Relaxed structures from a DFT study of these cases:
- pseudomorphic Zn on Mo(100)
- Zn (P63/mmc)

They can include metastable forms and reference structures, such as a clean host or a free molecule. Learned potentials proposed many of the starting structures, and made any amorphous part.

Whole layers (Mo10Zn, net moment 0.9 μB), relaxed in r2SCAN+rVV10 with the first 2 atoms held:
11
Lattice="3.1433 0 0 0 3.1433 0 0 0 36.1" pbc="T T F"
Mo 0 0 2
Mo 1.572 1.572 3.572
Mo 0 0 5.135
Mo 1.572 1.572 6.698
Mo 0 0 8.286
Mo 1.572 1.572 9.831
Mo 0.001 0.001 11.444
Mo 1.572 1.572 12.983
Mo 0.001 0.001 14.569
Mo 1.572 1.572 16.059
Zn 0.001 0.001 17.528

Whole layers (Mo10Zn), relaxed in PBEsol with the first 2 atoms held:
11
Lattice="3.1296 0 0 0 3.1296 0 0 0 35.9426" pbc="T T F"
Mo 0 0 1.991
Mo 1.565 1.565 3.556
Mo 0 0 5.108
Mo 1.565 1.565 6.666
Mo 0 0 8.242
Mo 1.565 1.565 9.779
Mo 0 0 11.385
Mo 1.565 1.565 12.919
Mo 0 0 14.494
Mo 1.565 1.565 15.979
Zn 0.001 0.001 17.458

Whole layers (Mo10Zn), relaxed in rev-vdW-DF2 with the first 2 atoms held:
11
Lattice="3.1486 0 0 0 3.1486 0 0 0 36.161" pbc="T T F"
Mo 0 0 2.003
Mo 1.574 1.574 3.578
Mo 0 0 5.144
Mo 1.574 1.574 6.708
Mo 0 0 8.297
Mo 1.574 1.574 9.839
Mo 0 0 11.459
Mo 1.574 1.574 12.998
Mo 0 0 14.588
Mo 1.574 1.574 16.078
Zn 0 0 17.592

Whole layers (Mo10Zn), relaxed in RPBE with the first 2 atoms held:
11
Lattice="3.1749 0 0 0 3.1749 0 0 0 36.4628" pbc="T T F"
Mo 0 0 2.02
Mo 1.587 1.587 3.608
Mo 0 0 5.187
Mo 1.587 1.587 6.764
Mo 0 0 8.366
Mo 1.587 1.587 9.924
Mo 0 0 11.555
Mo 1.587 1.587 13.106
Mo 0 0 14.712
Mo 1.587 1.587 16.212
Zn 0 0 17.755

Whole layers (Mo10Zn2, net moment 0.9 μB), relaxed in r2SCAN+rVV10 with the first 2 atoms held:
12
Lattice="3.1433 0 0 0 3.1433 0 0 0 36.1" pbc="T T F"
Mo 0 0 2
Mo 1.572 1.572 3.572
Mo 0.001 0.001 5.133
Mo 1.573 1.573 6.697
Mo 0.001 0.001 8.288
Mo 1.573 1.573 9.833
Mo 0.002 0.002 11.441
Mo 1.574 1.574 12.973
Mo 0.003 0.003 14.591
Mo 1.574 1.574 16.02
Zn 0.003 0.003 17.633
Zn 1.575 1.575 18.945

Whole layers (Mo10Zn2), relaxed in PBEsol with the first 2 atoms held:
12
Lattice="3.1296 0 0 0 3.1296 0 0 0 35.9426" pbc="T T F"
Mo 0 0 1.991
Mo 1.565 1.565 3.556
Mo 0 0 5.106
Mo 1.566 1.566 6.666
Mo 0.001 0.001 8.246
Mo 1.566 1.566 9.785
Mo 0.002 0.002 11.386
Mo 1.567 1.567 12.916
Mo 0.002 0.002 14.521
Mo 1.567 1.567 15.95
Zn 0.003 0.003 17.556
Zn 1.567 1.567 18.88

Whole layers (Mo10Zn2), relaxed in rev-vdW-DF2 with the first 2 atoms held:
12
Lattice="3.1486 0 0 0 3.1486 0 0 0 36.161" pbc="T T F"
Mo 0 0 2.003
Mo 1.574 1.574 3.578
Mo 0 0 5.141
Mo 1.574 1.574 6.707
Mo 3.148 3.148 8.3
Mo 1.574 1.574 9.846
Mo 3.148 3.148 11.46
Mo 1.574 1.574 12.996
Mo 3.148 3.148 14.611
Mo 1.574 1.574 16.053
Zn 3.148 3.148 17.666
Zn 1.573 1.573 19.076

Whole layers (Mo10Zn2), relaxed in RPBE with the first 2 atoms held:
12
Lattice="3.1749 0 0 0 3.1749 0 0 0 36.4628" pbc="T T F"
Mo 0 0 2.02
Mo 1.587 1.587 3.608
Mo 0 0 5.184
Mo 1.589 1.589 6.764
Mo 0.002 0.002 8.369
Mo 1.59 1.59 9.929
Mo 0.003 0.003 11.554
Mo 1.591 1.591 13.104
Mo 0.003 0.003 14.732
Mo 1.59 1.59 16.185
Zn 0.003 0.003 17.829
Zn 1.591 1.591 19.308

Whole layers (Mo10Zn3), relaxed in PBEsol with the first 2 atoms held:
13
Lattice="3.1296 0 0 0 3.1296 0 0 0 35.9426" pbc="T T F"
Mo 0 0 1.991
Mo 1.565 1.565 3.556
Mo 0 0 5.11
Mo 1.565 1.565 6.663
Mo 3.129 3.129 8.247
Mo 1.564 1.564 9.784
Mo 3.129 3.129 11.388
Mo 1.564 1.564 12.913
Mo 3.129 3.129 14.516
Mo 1.564 1.564 15.957
Zn 3.129 3.129 17.478
Zn 1.564 1.564 18.959
Zn 3.129 3.129 20.326

Whole layers (Mo10Zn3), relaxed in rev-vdW-DF2 with the first 2 atoms held:
13
Lattice="3.1486 0 0 0 3.1486 0 0 0 36.161" pbc="T T F"
Mo 0 0 2.003
Mo 1.574 1.574 3.578
Mo 0 0 5.145
Mo 1.574 1.574 6.703
Mo 0 0 8.3
Mo 1.574 1.574 9.842
Mo 0 0 11.46
Mo 1.574 1.574 12.99
Mo 0 0 14.605
Mo 1.574 1.574 16.056
Zn 0 0 17.593
Zn 1.574 1.574 19.118
Zn 3.148 3.148 20.583

Whole layers (Mo10Zn3), relaxed in RPBE with the first 2 atoms held:
13
Lattice="3.1749 0 0 0 3.1749 0 0 0 36.4628" pbc="T T F"
Mo 0 0 2.02
Mo 1.587 1.587 3.608
Mo 0 0 5.189
Mo 1.587 1.587 6.76
Mo 0 0 8.371
Mo 1.588 1.588 9.928
Mo 0 0 11.557
Mo 1.587 1.587 13.1
Mo 0.001 0.001 14.732
Mo 1.588 1.588 16.19
Zn 0 0 17.769
Zn 1.588 1.588 19.361
Zn 0 0 20.893

Whole layers (Mo10Zn3, net moment 0.8 μB), relaxed in r2SCAN+rVV10 with the first 2 atoms held:
13
Lattice="3.1433 0 0 0 3.1433 0 0 0 36.1" pbc="T T F"
Mo 0 0 2
Mo 1.572 1.572 3.572
Mo 0 0 5.139
Mo 1.572 1.572 6.696
Mo 0 0 8.292
Mo 1.572 1.572 9.835
Mo 0 0 11.447
Mo 1.572 1.572 12.975
Mo 0 0 14.594
Mo 1.571 1.571 16.034
Zn 0 0 17.553
Zn 1.571 1.571 19.041
Zn 3.143 3.143 20.378

Whole layers (Mo10Zn, net moment 1.6 μB), relaxed in r2SCAN+rVV10 with the first 2 atoms held:
11
Lattice="3.1433 0 0 0 3.1433 0 0 0 36.1" pbc="T T F"
Mo 0 0 2
Mo 1.572 1.572 3.572
Mo 0 0 5.12
Mo 1.572 1.572 6.705
Mo 0 0 8.272
Mo 1.572 1.572 9.853
Mo 0 0 11.405
Mo 1.571 1.571 12.997
Mo 3.143 3.143 14.546
Zn 1.571 1.571 15.892
Mo 3.143 3.143 17.165

Whole layers (Mo10Zn), relaxed in PBEsol with the first 2 atoms held:
11
Lattice="3.1296 0 0 0 3.1296 0 0 0 35.9426" pbc="T T F"
Mo 0 0 1.991
Mo 1.565 1.565 3.556
Mo 0 0 5.096
Mo 1.565 1.565 6.672
Mo 0 0 8.231
Mo 1.565 1.565 9.806
Mo 0 0 11.351
Mo 1.565 1.565 12.933
Mo 0 0 14.479
Zn 1.565 1.565 15.821
Mo 0 0 17.094

Whole layers (Mo10Zn), relaxed in rev-vdW-DF2 with the first 2 atoms held:
11
Lattice="3.1486 0 0 0 3.1486 0 0 0 36.161" pbc="T T F"
Mo 0 0 2.003
Mo 1.574 1.574 3.578
Mo 0 0 5.129
Mo 1.574 1.574 6.715
Mo 0 0 8.282
Mo 1.574 1.574 9.867
Mo 0 0 11.421
Mo 1.574 1.574 13.014
Mo 0 0 14.566
Zn 1.574 1.574 15.922
Mo 0 0 17.211

Whole layers (Mo10Zn), relaxed in RPBE with the first 2 atoms held:
11
Lattice="3.1749 0 0 0 3.1749 0 0 0 36.4628" pbc="T T F"
Mo 0 0 2.02
Mo 1.587 1.587 3.608
Mo 0 0 5.173
Mo 1.587 1.587 6.771
Mo 0 0 8.351
Mo 1.587 1.587 9.949
Mo 0 0 11.515
Mo 1.587 1.587 13.125
Mo 0 0 14.686
Zn 1.588 1.588 16.059
Mo 0 0 17.359
